Relaxed structures: AlBa on amorphous SiO2

The learned potential PET-MAD made the oxide and the electrode by melting and quenching. DFT then relaxed the atoms toward forces of 0.1 eV/Å.

A periodic stack of oxide and electrode (Al15Ba15O68Si34), relaxed in r2SCAN:
132
Lattice="10.5 0 0 0 10.5 0 0 0 27.1228" pbc="T T T"
O 5.033 1.894 0.271
Si 9.425 7.902 0.9
O 7.972 8.59 1.12
O 2.984 0.695 1.198
Si 6.459 9.14 1.197
O 10.475 8.94 1.526
O 9.775 6.493 1.65
O 6.25 0.163 1.837
Si 5.538 1.627 1.786
O 5.711 8.002 2.07
O 0.868 0.684 2.336
O 6.219 2.982 2.452
Si 2.426 1.118 2.72
O 1.811 6.222 2.718
Si 10.46 9.964 2.751
O 4.228 1.923 2.869
Si 0.205 5.971 2.895
O 3.967 4.622 3.018
O 0.028 4.384 3.091
O 8.948 10.424 3.191
Si 4.91 3.384 3.417
O 1.876 2.501 3.485
Si 5.555 7.557 3.593
Si 3.036 5.802 3.718
O 4.048 7.068 3.838
O 2.991 10.473 3.792
O 9.591 2.259 4.088
Si 0.463 3.143 4.053
O 0.589 9.314 4.1
O 6.595 6.445 4.221
O 10.18 6.757 4.217
Si 8.791 0.923 4.472
O 5.889 8.891 4.474
O 7.209 1.114 4.823
O 5.248 3.47 4.972
O 2.476 5.426 5.172
Si 3.269 10.401 5.372
O 0.755 3.541 5.583
Si 0.407 9.783 5.633
O 9.598 0.248 5.745
O 4.464 1.004 5.695
Si 7.005 6.373 5.809
Si 10.052 6.951 5.808
Si 6.096 1.022 6.017
O 1.794 0.058 6.104
O 8.452 6.984 6.145
Si 5.514 8.851 6.05
O 3.896 9.05 6.077
O 6.877 4.887 6.386
O 0.099 8.392 6.41
Si 5.685 3.767 6.54
Si 1.568 4.72 6.482
O 5.927 7.377 6.606
O 0.29 5.839 6.669
O 6.312 10.076 6.762
O 6.378 2.302 6.974
O 4.603 4.149 7.597
Ba 2.629 2.007 8.603
Ba 4.254 6.528 8.679
Ba 9.548 8.052 9.31
Ba 7.484 1.91 9.688
Al 2.29 9.383 10.503
Al 10.347 0.427 11.001
Al 4.49 0.354 11.184
Al 6.661 6.992 11.209
Ba 1.298 5.517 11.31
Al 8.095 4.777 11.658
Al 2.053 1.666 12.009
Al 4.32 8.078 12.023
Al 9.84 2.7 12.406
Ba 4.918 3.806 12.555
Al 0.62 8.718 12.562
Al 9.048 7.079 12.658
Ba 7.53 10.22 13.001
Al 0.268 0.595 13.815
Al 2.815 6.881 13.957
Al 9.156 4.742 14.113
Ba 3.506 10.197 14.561
Ba 6.313 6.758 14.66
Ba 1.684 3.659 15.236
Ba 10.371 7.997 15.824
Al 3.358 6.79 16.588
Al 8.95 4.634 16.713
Ba 9.127 1.238 17.639
Ba 5.736 4.761 18.065
Ba 5.358 9.592 18.28
Ba 0.931 5.593 18.953
O 7.602 10.353 19.438
Si 0.205 9.262 19.603
O 0.287 0.412 20.168
O 6.817 8 20.238
O 1.571 8.676 20.48
O 9.434 8.721 20.61
Si 7.909 9.278 20.562
O 4.29 8.389 20.93
O 5.236 5.891 20.956
O 2.678 6.386 21.018
Si 5.648 7.479 21.212
Si 2.72 8.012 21.33
O 1.085 2.555 21.45
Si 0.553 1.011 21.626
O 3.338 3.956 21.602
Si 3.843 5.481 21.728
O 7.489 9.698 22.111
Si 1.988 3.491 22.408
O 1.563 0.188 22.668
O 9.824 0.885 22.746
O 6.111 7.617 22.75
O 1.147 4.827 22.855
O 2.598 8.104 22.955
O 4.015 5.946 23.273
Si 6.964 8.857 23.382
Si 0.373 0.179 23.829
O 2.43 2.74 23.76
Si 3.231 7.129 24.099
O 10.118 6.448 24.287
O 8.143 8.22 24.287
O 5.954 9.715 24.325
Si 0.861 5.402 24.371
O 0.032 9.212 24.417
Si 9.624 7.914 24.84
O 2.091 6.32 24.919
O 0.658 1.256 25.027
Si 1.572 2.607 25.138
O 4.113 8.003 25.126
O 0.746 4.029 25.281
Si 4.92 9.36 25.528
O 3.876 0.072 25.84
O 2.627 2.388 26.334
O 9.639 7.757 26.44
Si 3.596 1.242 26.939
O 5.797 9.118 26.858
